Relaxed point defects in Mg30CdZnO32 (P4/mmm)

Each is one defect in a periodic cell, named by the atoms that it adds and removes. Nearby atoms may have rearranged, and its site needn't be the most stable one. Unless it was free, the lattice is the bulk crystal's, which may come from another functional.

One O vacancy (Cd2Mg60O63Zn2, charge +2), loosely relaxed in r2SCAN:
127
Lattice="-8.4554 -8.4554 0 8.4554 -8.4554 0 0 -8.4554 8.4581" pbc="T T T"
Mg -2.118 -14.792 0.004
Mg 2.118 -14.793 0.004
O -2.108 -12.689 0.009
O 2.109 -12.689 0.007
Mg -6.337 -10.572 0.002
O -4.234 -10.563 0.008
O 4.234 -10.563 0.008
Mg 6.337 -10.573 0.002
O -4.234 -6.346 0.008
O 4.234 -6.346 0.008
O -2.108 -4.221 0.009
O 2.108 -4.22 0.007
O -0.001 -14.843 0.071
O -6.385 -8.455 0.069
O 6.386 -8.455 0.068
O 0 -2.07 0.068
O -0.001 -8.455 1.972
O -2.062 -14.846 2.125
O 2.063 -14.848 2.125
Mg 0.001 -14.564 2.109
O -4.228 -12.681 2.084
O 4.227 -12.682 2.084
Mg -2.126 -12.646 2.114
O 0 -12.624 2.092
Mg 2.126 -12.646 2.113
Mg -4.191 -10.58 2.113
O -2.108 -10.562 2.114
Mg 0 -10.567 2.086
O 2.108 -10.562 2.114
Mg 4.192 -10.58 2.113
O -6.393 -10.516 2.124
O 6.392 -10.517 2.123
Mg -6.11 -8.454 2.108
O -4.169 -8.454 2.092
Mg -2.112 -8.454 2.085
Mg 2.111 -8.455 2.087
O 4.168 -8.454 2.091
Mg 6.109 -8.454 2.106
Mg -4.191 -6.328 2.113
O -2.108 -6.346 2.114
Mg 0 -6.342 2.087
O 2.109 -6.347 2.114
Mg 4.192 -6.328 2.113
Mg -2.126 -4.262 2.114
O 0 -4.284 2.091
Mg 2.126 -4.263 2.113
Mg 0 -2.344 2.106
O 0.001 -19.113 4.176
O -2.206 -16.908 4.176
Cd 0.001 -16.908 4.195
O 2.207 -16.909 4.18
Mg -6.327 -14.782 4.227
O -4.225 -14.81 4.223
Mg -2.146 -14.762 4.233
Mg 2.148 -14.762 4.233
O 4.226 -14.811 4.223
Mg 6.329 -14.781 4.227
O 0.002 -14.702 4.18
O -6.357 -12.679 4.222
Zn -4.227 -12.681 4.246
O -2.097 -12.683 4.224
Mg 0.001 -12.658 4.242
O 2.099 -12.683 4.222
Zn 4.228 -12.68 4.246
O 6.358 -12.679 4.224
O 0 -10.68 4.231
Mg -6.308 -10.6 4.232
O -4.229 -10.551 4.223
Mg -2.127 -10.581 4.226
Mg 2.128 -10.581 4.227
O 4.23 -10.551 4.223
Mg 6.309 -10.6 4.231
Mg -4.203 -8.453 4.242
O -2.226 -8.453 4.23
Cd 0.001 -8.453 4.197
O 2.227 -8.454 4.233
Mg 4.205 -8.453 4.243
O 0.001 -6.227 4.232
Mg 0.001 -4.248 4.243
Mg 0.001 -23.23 6.342
O -2.109 -19.019 6.325
O 2.111 -19.02 6.326
Mg -6.319 -16.91 6.342
Mg 6.321 -16.91 6.34
Mg -4.229 -14.79 6.348
O -2.109 -14.8 6.326
O 2.111 -14.799 6.326
Mg 4.23 -14.79 6.348
Mg -6.336 -12.684 6.347
Mg -2.118 -12.68 6.349
Mg 2.12 -12.68 6.348
Mg 6.337 -12.684 6.348
Mg -4.225 -10.573 6.348
O -2.105 -10.56 6.35
Mg 0.001 -10.589 6.341
Mg 4.227 -10.573 6.348
O 0.001 -21.14 6.361
Mg 0.001 -19.04 6.363
O -4.228 -16.91 6.36
Mg -2.13 -16.91 6.364
O 0.001 -16.909 6.41
Mg 2.131 -16.91 6.365
O 4.231 -16.91 6.36
O -6.349 -14.803 6.351
Mg 0 -14.779 6.365
O 6.35 -14.804 6.351
O -4.227 -12.681 6.381
O 0.001 -12.68 6.359
O 4.229 -12.682 6.381
O 2.107 -10.561 6.35
O 0.001 -8.454 6.416
Mg 0 -8.456 8.318
Mg 0 -21.105 8.444
O 0 -19.031 8.44
Mg -4.194 -16.91 8.443
O -2.12 -16.91 8.439
Mg 0 -16.91 8.434
O 2.12 -16.91 8.441
Mg 4.194 -16.91 8.444
O 0 -14.791 8.441
Mg 0 -12.717 8.443
Mg -2.11 -19.021 8.452
Mg 2.11 -19.02 8.452
Mg -2.11 -14.8 8.452
Mg 2.11 -14.8 8.452
Mg -4.227 -12.683 8.457
Mg 4.228 -12.682 8.457

One interstitial O atom (Cd2Mg60O65Zn2, charge -2), loosely relaxed in r2SCAN:
129
Lattice="-8.4554 -8.4554 0 8.4554 -8.4554 0 0 -8.4554 8.4581" pbc="T T T"
Mg 4.214 -12.696 0.013
O -0.013 -10.581 0.005
O 4.228 -10.563 -0.001
Mg 6.346 -10.566 0.012
O -2.127 -8.469 0.005
Mg -0.012 -8.467 0.001
O 2.123 -8.454 0.009
Mg 6.336 -6.353 0.002
O 0.002 -6.333 0.007
O 4.223 -6.336 0.003
O -2.108 -4.228 0
O 2.121 -4.236 0.002
Mg 2.103 -2.124 0
O -0.273 -17.192 1.847
O 2.488 -14.411 1.754
O -0.003 -8.457 1.998
Mg -4.219 -14.793 2.11
O -2.133 -14.791 2.112
Mg -0.024 -14.741 2.069
Mg -6.335 -12.679 2.109
O -4.233 -12.691 2.069
Mg -2.121 -12.686 2.121
O -0.014 -12.664 2.095
Mg 6.343 -12.67 2.11
Mg 2.15 -12.617 2.075
O 4.321 -12.587 2.094
O -6.335 -10.597 2.111
Mg -4.231 -10.579 2.121
O -2.114 -10.569 2.113
Mg -0.012 -10.596 2.089
Mg 4.242 -10.565 2.109
O 6.287 -10.624 2.129
O 2.106 -10.549 2.121
Mg -6.298 -8.498 2.072
O -4.214 -8.47 2.094
Mg -2.144 -8.466 2.089
Mg 2.134 -8.456 2.093
O 4.216 -8.452 2.1
Mg 6.301 -8.487 2.091
Mg -4.171 -6.308 2.076
O -2.096 -6.348 2.121
Mg -0.001 -6.322 2.092
O 2.113 -6.345 2.118
O 0.003 -4.241 2.1
Mg -0.033 -2.161 2.093
O 1.202 -15.714 3.003
O -0.019 -19.173 4.246
O -2.256 -16.929 4.244
Cd 0.028 -16.886 4.193
Mg -6.319 -14.778 4.232
O -4.238 -14.814 4.227
Mg 2.152 -14.754 4.235
O 4.243 -14.81 4.237
Mg 6.314 -14.776 4.237
O -6.357 -12.698 4.226
Zn -4.218 -12.678 4.245
O 2.101 -12.666 4.237
Zn 4.227 -12.684 4.192
O 6.358 -12.697 4.241
Mg 8.447 -12.69 4.241
O -2.153 -12.638 4.221
O -0.002 -10.685 4.227
O -4.181 -10.613 4.221
Mg -2.14 -10.595 4.235
Mg 2.136 -10.596 4.238
O 4.216 -10.553 4.241
Mg 6.33 -10.583 4.223
Mg -4.228 -8.477 4.248
O -2.231 -8.457 4.225
Cd -0.004 -8.46 4.233
O 2.227 -8.456 4.231
Mg 4.224 -8.464 4.24
O 0.001 -6.231 4.229
Mg -2.15 -14.776 4.259
Mg -0.021 -12.68 4.251
Mg -6.32 -10.612 4.26
O 2.372 -17.177 4.489
O -0.257 -14.537 4.488
Mg 2.119 -21.125 6.345
O -2.121 -19.034 6.346
Mg 0.005 -19.035 6.348
Mg 4.221 -19.022 6.345
Mg -2.122 -16.907 6.348
O -6.347 -14.802 6.327
Mg -4.214 -14.795 6.346
Mg 4.221 -14.809 6.345
O 6.342 -14.796 6.338
Mg -2.11 -12.691 6.346
Mg 2.104 -12.69 6.344
Mg 6.338 -12.684 6.342
O -2.109 -10.565 6.337
O 2.117 -10.569 6.337
Mg 4.229 -10.574 6.342
Mg -0.009 -23.231 6.372
O -0.013 -21.149 6.358
O 2.106 -19.077 6.389
Mg -6.318 -16.92 6.374
O -4.236 -16.926 6.358
Mg 2.136 -16.941 6.378
O 4.271 -16.905 6.411
Mg 6.312 -16.917 6.371
O -2.165 -14.806 6.388
Mg -0.03 -14.776 6.377
O 2.118 -14.793 6.356
O -4.225 -12.683 6.378
O 4.228 -12.685 6.378
O 0.008 -12.641 6.41
Mg -0.005 -10.599 6.371
O -0.017 -16.929 6.484
O 0.002 -8.455 6.462
O -0.011 -23.236 8.444
O 2.098 -21.047 8.368
Mg 2.118 -19.024 8.439
O -6.326 -16.924 8.446
O 6.273 -16.902 8.412
Mg -6.303 -14.76 8.412
O -4.14 -14.814 8.371
Mg -2.115 -14.794 8.441
Mg 2.119 -14.794 8.447
O 0.01 -10.642 8.41
O -2.12 -21.138 8.455
Mg 0.015 -21.132 8.451
O -4.227 -19.033 8.454
Mg -2.115 -19.027 8.454
Mg -4.225 -16.898 8.453
Mg 4.23 -16.916 8.454
Mg -0.005 -12.684 8.453
Mg 4.225 -12.687 8.456
Mg -0.021 -8.477 8.457

One interstitial Mg atom (Cd2Mg61O64Zn2, charge +2), loosely relaxed in r2SCAN:
129
Lattice="-8.4554 -8.4554 0 8.4554 -8.4554 0 0 -8.4554 8.4581" pbc="T T T"
O 0.018 -14.773 0.013
Mg -4.242 -12.697 0.038
O -2.117 -12.69 0.011
O -4.234 -10.572 0.011
Mg -2.12 -10.575 0.009
O -6.318 -8.437 0.014
Mg 2.105 -6.351 0.006
Mg 6.328 -6.361 0.013
O 4.22 -6.348 0.001
O 2.106 -4.235 0.001
Mg 2.095 -2.127 0.013
Mg 1.896 -12.544 1.88
Mg -4.088 -6.56 1.88
O 0.029 -16.881 1.996
O 4.257 -12.653 1.978
O -0.013 -8.467 1.982
O -2.125 -14.803 2.114
Mg -0.045 -14.774 2.093
O -4.236 -12.69 2.079
Mg -2.137 -12.688 2.116
O -0.044 -12.683 2.072
O -6.348 -10.579 2.114
Mg -4.233 -10.591 2.116
O -2.123 -10.578 2.112
Mg -0.047 -10.561 2.09
O 2.089 -10.573 2.093
Mg 4.227 -10.554 2.067
O 6.351 -10.559 2.117
Mg -6.32 -8.499 2.093
O -4.229 -8.499 2.072
Mg -2.106 -8.502 2.09
Mg 2.121 -8.456 2.085
O 4.218 -8.463 2.088
Mg 6.308 -8.443 2.072
O -2.118 -6.366 2.093
O 2.102 -6.353 2.111
Mg -0.002 -6.334 2.084
Mg 4.212 -6.347 2.109
Mg -2.099 -4.228 2.067
O -0.008 -4.237 2.087
Mg 2.108 -4.243 2.109
Mg 0.012 -2.147 2.072
O 2.231 -14.679 2.214
Mg 3.417 -13.494 3.373
O 0.006 -19.154 4.22
Mg -2.026 -18.936 4.173
O -2.245 -16.904 4.219
Cd -0.03 -16.94 4.222
O 2.216 -16.946 4.227
Mg -6.329 -14.783 4.213
O -4.236 -14.813 4.22
Mg -2.154 -14.774 4.223
O -0.036 -14.694 4.226
O -6.359 -12.691 4.219
Zn -4.236 -12.689 4.218
O -2.11 -12.687 4.224
Mg -0.036 -12.682 4.239
O 6.41 -12.703 4.199
O -0.009 -10.691 4.218
Mg -6.32 -10.608 4.223
O -4.233 -10.564 4.223
Mg -2.141 -10.596 4.231
Mg 2.096 -10.574 4.226
O 4.207 -10.5 4.198
Mg -4.228 -8.49 4.239
O -2.237 -8.464 4.218
Cd -0.005 -8.46 4.226
O 2.224 -8.466 4.221
Mg 4.213 -8.426 4.211
Mg -2.119 -6.359 4.226
O -0.011 -6.23 4.22
Mg 0.028 -4.241 4.211
O 4.244 -14.873 4.269
O 2.037 -12.668 4.268
Mg 1.922 -14.987 4.375
Zn 4.702 -12.207 4.758
O -2.158 -19.068 6.297
O 2.107 -19.03 6.328
O -6.348 -14.802 6.322
Mg -4.232 -14.794 6.318
O -2.12 -14.803 6.328
O 6.346 -14.792 6.345
Mg -6.339 -12.687 6.317
Mg -2.12 -12.678 6.335
Mg -4.223 -10.575 6.335
O -2.114 -10.569 6.334
O 2.119 -10.565 6.345
O 0.006 -21.146 6.355
Mg 0.008 -19.051 6.355
Mg 2.133 -16.953 6.392
Mg -6.343 -16.899 6.351
O -4.235 -16.904 6.355
Mg -2.141 -16.902 6.354
O 4.222 -16.92 6.362
Mg 6.323 -16.922 6.363
Mg -8.445 -14.798 6.35
Mg -0.043 -14.778 6.392
O 2.085 -14.825 6.351
Mg 4.223 -14.836 6.374
O -4.231 -12.686 6.36
O -0.01 -12.688 6.362
Mg 2.075 -12.687 6.373
Mg -0.011 -10.588 6.363
Mg -2 -21.19 6.463
Mg -4.279 -18.91 6.463
O -0.015 -16.926 6.451
O 4.199 -12.713 6.465
O 0.002 -8.453 6.465
Mg -0.032 -21.142 8.424
O 2.096 -21.137 8.401
O -0.014 -19.052 8.441
Mg 2.115 -18.996 8.41
O 4.223 -19.023 8.44
Mg -4.232 -16.942 8.424
O -2.141 -16.924 8.441
Mg -0.008 -16.918 8.448
Mg -6.34 -14.795 8.403
O -4.227 -14.814 8.401
Mg -2.085 -14.796 8.409
Mg -4.216 -12.671 8.405
O -2.112 -12.688 8.44
Mg -2.112 -10.567 8.442
O 2.119 -16.919 8.452
Mg 4.226 -16.914 8.455
O 6.33 -16.909 8.456
O -0.009 -14.792 8.452
Mg -0.004 -12.685 8.455
O 0.001 -10.581 8.456
Mg 0 -8.455 8.456

One interstitial Cd atom (Cd3Mg60O64Zn2, charge +1, atomic moments summing to 0.8 μB), loosely relaxed in r2SCAN:
129
Lattice="-8.4554 -8.4554 0 8.4554 -8.4554 0 0 -8.4554 8.4581" pbc="T T T"
O -2.102 -12.711 0.037
Mg 0.023 -12.693 0.019
O -4.256 -10.557 0.037
Mg -2.125 -10.58 0.016
Mg -4.238 -8.431 0.019
O 4.215 -6.37 -0.001
Mg 6.32 -6.4 0.027
O 2.084 -4.239 -0.001
Mg 2.055 -2.135 0.028
Mg -4.253 -12.708 0.061
O 4.227 -12.681 1.824
O -0.015 -16.925 1.977
Mg 2.013 -12.676 2.012
O -0.019 -8.473 1.968
Mg 6.298 -8.429 2.035
Mg -4.222 -6.442 2.012
Mg 0.026 -2.156 2.035
O -2.131 -14.811 2.102
Mg -0.025 -14.79 2.079
O 2.11 -14.801 2.116
O -4.244 -12.698 2.079
Mg -2.132 -12.699 2.108
O -0.037 -12.698 2.066
O -6.356 -10.586 2.102
Mg -4.244 -10.587 2.108
O -2.132 -10.588 2.103
Mg -0.029 -10.595 2.084
O 2.091 -10.587 2.097
Mg 4.21 -10.565 2.06
O 6.352 -10.558 2.056
Mg -6.336 -8.48 2.079
O -4.244 -8.492 2.066
Mg -2.14 -8.483 2.084
Mg 2.115 -8.465 2.075
O 4.213 -8.454 2.063
O -2.133 -6.363 2.097
O 2.097 -6.358 2.099
Mg 4.202 -6.354 2.095
Mg -0.011 -6.339 2.074
Mg 2.101 -4.253 2.095
Mg -2.11 -4.244 2.061
O 0.001 -4.241 2.063
Cd 3.91 -13.003 3.88
Mg -1.917 -18.828 3.999
O 0.034 -19.136 4.198
O 2.212 -16.962 4.212
Mg -4.248 -16.853 4.2
O -2.227 -16.876 4.197
Cd 0.017 -16.893 4.216
O 4.222 -15.065 4.229
Mg 2.031 -14.88 4.233
O -4.245 -14.81 4.212
Mg -2.155 -14.783 4.21
O -0.051 -14.699 4.21
Mg -8.398 -12.703 4.2
O -6.356 -12.7 4.211
Zn -4.244 -12.699 4.21
O -2.134 -12.699 4.214
Mg -0.092 -12.694 4.217
O 1.848 -12.688 4.226
O 6.542 -12.702 4.197
O -0.045 -10.691 4.212
Mg -6.329 -10.61 4.211
O -4.245 -10.589 4.213
Mg -2.15 -10.605 4.214
Mg 2.087 -10.589 4.21
O 4.207 -10.368 4.194
Mg -4.239 -8.548 4.217
O -2.236 -8.5 4.211
Cd -0.02 -8.474 4.203
O 2.205 -8.45 4.219
Mg -2.134 -6.368 4.21
Mg 2.119 -6.336 4.201
O 0.004 -6.25 4.219
Zn 5.185 -11.723 5.221
O -2.118 -19.029 6.332
O 2.101 -19.043 6.32
Mg 6.305 -16.942 6.346
O 6.354 -14.853 6.344
O -6.352 -14.806 6.322
Mg -4.243 -14.799 6.328
O -2.132 -14.809 6.32
O 2.085 -14.825 6.314
Mg 4.208 -14.844 6.345
Mg -6.344 -12.698 6.327
O -4.242 -12.698 6.342
Mg -2.127 -12.694 6.332
Mg 2.066 -12.702 6.344
Mg -4.239 -10.582 6.332
O -2.13 -10.585 6.321
Mg -0.032 -10.605 6.346
O 2.058 -10.556 6.344
Mg 2.071 -8.419 6.343
Mg 0.035 -6.384 6.343
O 0.039 -21.168 6.375
Mg 0.019 -19.058 6.354
O -4.257 -16.872 6.375
Mg -2.148 -16.892 6.354
O -0.026 -16.937 6.443
Mg 2.127 -16.94 6.358
O 4.213 -16.946 6.359
Mg -0.03 -14.784 6.358
O -0.035 -12.698 6.359
O -0.014 -8.469 6.449
Mg -1.894 -21.37 6.562
Mg -4.461 -18.804 6.564
O 4.189 -12.722 6.569
O -0.01 -23.251 8.446
O 2.088 -21.152 8.42
O -0.018 -19.058 8.438
Mg 2.109 -19.029 8.431
O 4.214 -19.025 8.42
O -6.34 -16.92 8.446
O -2.148 -16.929 8.438
Mg -0.014 -16.924 8.438
O 2.109 -16.926 8.44
Mg 4.207 -16.929 8.434
O 6.317 -16.925 8.438
Mg -6.352 -14.806 8.435
O -4.242 -14.822 8.421
Mg -2.119 -14.802 8.43
O -0.017 -14.801 8.44
Mg 2.097 -14.813 8.443
Mg -4.237 -12.692 8.361
O -2.114 -12.697 8.421
Mg -0.019 -12.704 8.434
Mg -2.129 -10.584 8.422
O -0.015 -10.593 8.439
Mg -0.015 -8.47 8.439

O in place of one Mg atom (Cd2Mg59O65Zn2, charge +2), relaxed in r2SCAN:
128
Lattice="-8.4554 -8.4554 0 8.4554 -8.4554 0 0 -8.4554 8.4581" pbc="T T T"
Mg 4.208 -12.684 0.009
O -4.229 -10.576 0.003
Mg 6.334 -10.565 0.018
O -6.333 -8.458 -0.001
Mg -4.235 -8.456 0
O -2.131 -8.455 -0.001
Mg 0 -8.458 0
O 2.122 -8.459 -0.001
Mg 4.221 -8.457 0
O 6.324 -8.458 0
Mg -2.121 -6.347 0.018
O -0.005 -6.329 0.014
Mg 2.115 -6.343 0.004
O 4.227 -6.338 0.004
O -2.127 -4.228 0.028
O 2.112 -4.231 0.016
O -0.006 -2.13 0.015
Mg 2.114 -2.118 0.004
Mg 0 -0.001 0.001
Mg -0.001 -4.23 0.081
O -0.009 -16.9 2.012
Mg -2.101 -12.685 1.995
O -0.014 -12.684 1.964
O -0.009 -8.47 2.011
O -2.109 -14.776 2.136
Mg -0.001 -14.754 2.077
O 2.096 -14.79 2.128
Mg 4.218 -14.795 2.11
O -4.197 -12.685 2.126
Mg 2.095 -12.683 2.137
O 4.23 -12.685 2.084
Mg 6.326 -12.686 2.114
O -6.348 -10.572 2.132
Mg -4.232 -10.573 2.106
O -2.109 -10.594 2.136
Mg 0 -10.614 2.077
O 2.098 -10.577 2.128
Mg 4.22 -10.575 2.11
O 6.337 -10.568 2.125
O -4.229 -8.462 2.107
Mg -2.14 -8.453 2.083
Mg 2.135 -8.463 2.088
O 4.227 -8.452 2.107
Mg 6.315 -8.462 2.083
Mg -6.321 -8.449 2.089
O -2.119 -6.348 2.126
Mg -0.011 -6.328 2.099
O 2.107 -6.341 2.132
Mg 4.223 -6.341 2.106
O -0.011 -4.229 2.124
Mg 2.1 -4.229 2.112
Mg -0.01 -2.131 2.099
O -0.016 -19.128 4.228
O -2.228 -16.914 4.228
Cd 0.004 -16.927 4.229
O 2.217 -16.907 4.229
Mg 4.214 -16.9 4.229
Mg -2.144 -14.869 4.227
Mg -6.334 -14.788 4.23
O -4.2 -14.76 4.228
O 4.231 -14.812 4.229
Mg 6.307 -14.789 4.229
O -0.034 -14.732 4.234
Mg 2.134 -14.737 4.232
O -6.397 -12.684 4.228
Zn -4.387 -12.684 4.231
O -1.84 -12.683 4.215
O -0.461 -12.684 4.235
O 2.268 -12.684 4.235
Zn 4.256 -12.685 4.23
O 6.314 -12.685 4.228
Mg 8.441 -12.686 4.23
Mg -6.334 -10.58 4.229
O -4.2 -10.608 4.229
O -0.033 -10.636 4.234
Mg 2.134 -10.631 4.231
O 4.232 -10.557 4.229
Mg 6.307 -10.581 4.229
Mg -2.143 -10.498 4.227
O -2.229 -8.455 4.228
O 2.218 -8.462 4.229
Mg 4.215 -8.468 4.229
Cd 0.005 -8.442 4.229
O -0.015 -6.244 4.228
O -0.011 -21.139 6.334
Mg 2.1 -21.139 6.348
O -2.118 -19.022 6.332
O 2.108 -19.027 6.327
O -6.347 -14.796 6.327
O -2.108 -14.773 6.319
O 2.101 -14.791 6.334
Mg 4.221 -14.796 6.349
O 6.338 -14.806 6.332
O -4.197 -12.684 6.332
Mg 2.105 -12.684 6.324
Mg 6.326 -12.686 6.344
O -2.108 -10.598 6.32
O 2.101 -10.577 6.334
Mg 4.222 -10.575 6.348
Mg -0.01 -23.238 6.359
Mg -0.01 -19.042 6.359
Mg 4.223 -19.03 6.351
Mg -6.32 -16.918 6.368
O -4.228 -16.907 6.352
Mg -2.141 -16.917 6.375
O -0.007 -16.9 6.447
Mg 2.135 -16.906 6.368
O 4.227 -16.919 6.352
Mg 6.315 -16.91 6.375
Mg -4.232 -14.795 6.351
Mg 0.002 -14.76 6.38
O 4.233 -12.685 6.378
Mg 0.002 -10.609 6.38
O -0.006 -8.469 6.447
Mg -2.104 -12.685 6.456
O -0.004 -12.685 6.482
O -0.005 -23.242 8.44
O -2.13 -21.139 8.426
Mg -0.002 -21.14 8.379
O 2.111 -21.142 8.441
Mg -2.121 -19.02 8.439
O -0.006 -19.039 8.441
Mg 6.335 -14.803 8.439
Mg 4.214 -12.685 8.448
Mg 2.112 -19.031 8.456
O 4.226 -19.032 8.455
Mg -6.342 -14.796 8.456
O -4.229 -14.792 8.455

O in place of one Mg atom (Cd2Mg59O65Zn2, charge -2), loosely relaxed in r2SCAN:
128
Lattice="-8.4554 -8.4554 0 8.4554 -8.4554 0 0 -8.4554 8.4581" pbc="T T T"
Mg -2.109 -14.801 0.007
Mg -4.234 -12.66 0.014
Mg 4.213 -12.692 0.001
O 4.212 -10.57 0
O 2.124 -8.454 0.005
O -4.223 -6.334 0.001
O 0.003 -6.32 0.002
O 4.217 -6.333 0.005
O -2.123 -4.226 0
O 2.109 -4.237 0.003
Mg 2.114 -14.858 0.067
Mg -6.34 -10.454 0.112
Mg -8.374 -8.449 0.052
Mg -4.282 -8.447 0.056
O -0.302 -16.819 1.959
O 0.013 -8.449 1.988
Mg 4.148 -14.873 2.112
Mg -4.215 -14.786 2.114
O -2.152 -14.761 2.118
Mg 0.04 -14.818 2.087
O 2.103 -14.659 2.126
O -4.179 -12.723 2.083
Mg -2.095 -12.697 2.113
O -0.004 -12.669 2.095
Mg 2.114 -12.676 2.113
O 4.226 -12.673 2.078
Mg 6.307 -12.698 2.113
O -5.94 -10.941 2.143
O -2.054 -10.572 2.121
Mg 0.007 -10.595 2.091
O 2.108 -10.56 2.119
Mg 4.21 -10.58 2.114
O 6.269 -10.586 2.117
Mg -4.072 -10.494 2.115
Mg 8.273 -10.534 2.084
O -6.875 -9.77 2.132
O -4.053 -8.455 2.099
Mg 2.129 -8.454 2.096
O 4.201 -8.451 2.098
Mg -2.085 -8.427 2.085
Mg 6.243 -8.419 2.089
O 2.107 -6.364 2.121
O -2.088 -6.323 2.117
Mg -0.013 -6.313 2.092
Mg 2.111 -4.353 2.114
O -0.001 -4.205 2.095
Cd 0.124 -16.917 4.083
Mg 0.002 -21.123 4.23
O -0.043 -19.148 4.242
Mg -4.218 -16.906 4.243
O -2.223 -16.907 4.234
Mg -6.317 -14.773 4.247
O -4.229 -14.807 4.229
Mg -2.115 -14.786 4.222
Mg 2.139 -14.83 4.184
O 4.237 -14.798 4.23
Mg 6.312 -14.772 4.228
O -0.005 -14.671 4.238
O -6.357 -12.697 4.236
Zn -4.235 -12.656 4.208
O -2.093 -12.676 4.238
Mg 0.01 -12.685 4.229
O 2.101 -12.665 4.246
Zn 4.207 -12.695 4.223
O 6.34 -12.68 4.23
O 0.01 -10.681 4.234
Mg 2.135 -10.594 4.243
O 4.22 -10.553 4.234
Mg 6.311 -10.57 4.246
Mg -6.304 -10.493 4.16
O -4.181 -10.546 4.249
O 2.234 -8.453 4.226
Mg -4.25 -8.447 4.164
O -2.216 -8.444 4.249
Cd 0.002 -8.447 4.239
O 0.001 -6.213 4.22
Mg -2.113 -10.581 4.252
O 2.274 -16.877 4.453
Mg -2.117 -21.133 6.349
O -2.112 -19.023 6.34
Mg 0.009 -19.024 6.332
O 2.115 -19.036 6.345
Mg 4.221 -19.01 6.332
Mg -6.31 -16.904 6.338
O -4.204 -16.903 6.339
Mg -2.114 -16.9 6.34
O -6.342 -14.78 6.314
O -2.113 -14.785 6.34
Mg 0.009 -14.785 6.34
Mg 4.219 -14.797 6.343
O 6.342 -14.781 6.339
Mg -6.338 -12.679 6.339
Mg -2.115 -12.681 6.344
O -2.11 -10.57 6.343
O 2.114 -10.572 6.334
Mg 0.007 -23.229 6.377
O -0.004 -21.132 6.358
Mg -4.233 -19.011 6.367
O -0.003 -16.902 6.435
Mg 2.14 -16.902 6.391
O 4.248 -16.903 6.394
Mg 6.317 -16.898 6.373
Mg -4.232 -14.798 6.352
O 2.114 -14.769 6.368
O -4.221 -12.681 6.374
O -0.003 -12.676 6.364
Mg 2.117 -12.674 6.359
O 4.232 -12.675 6.384
Mg 0.011 -10.577 6.385
O -0.022 -8.447 6.466
O -6.314 -16.879 8.284
O -0.001 -23.218 8.447
O 2.114 -21.124 8.445
Mg -2.098 -19.012 8.436
O 0.009 -19.031 8.448
Mg 2.114 -19.036 8.442
Mg 6.316 -19.008 8.439
O -2.099 -16.902 8.438
Mg -0.002 -16.904 8.435
Mg 4.221 -16.904 8.448
O 6.269 -16.907 8.434
Mg 2.115 -14.787 8.441
O -2.108 -21.129 8.453
Mg 0.009 -21.141 8.454
O -4.192 -19.01 8.453
Mg -2.123 -14.797 8.455
Mg 0.004 -12.667 8.455
O -0.034 -10.59 8.452
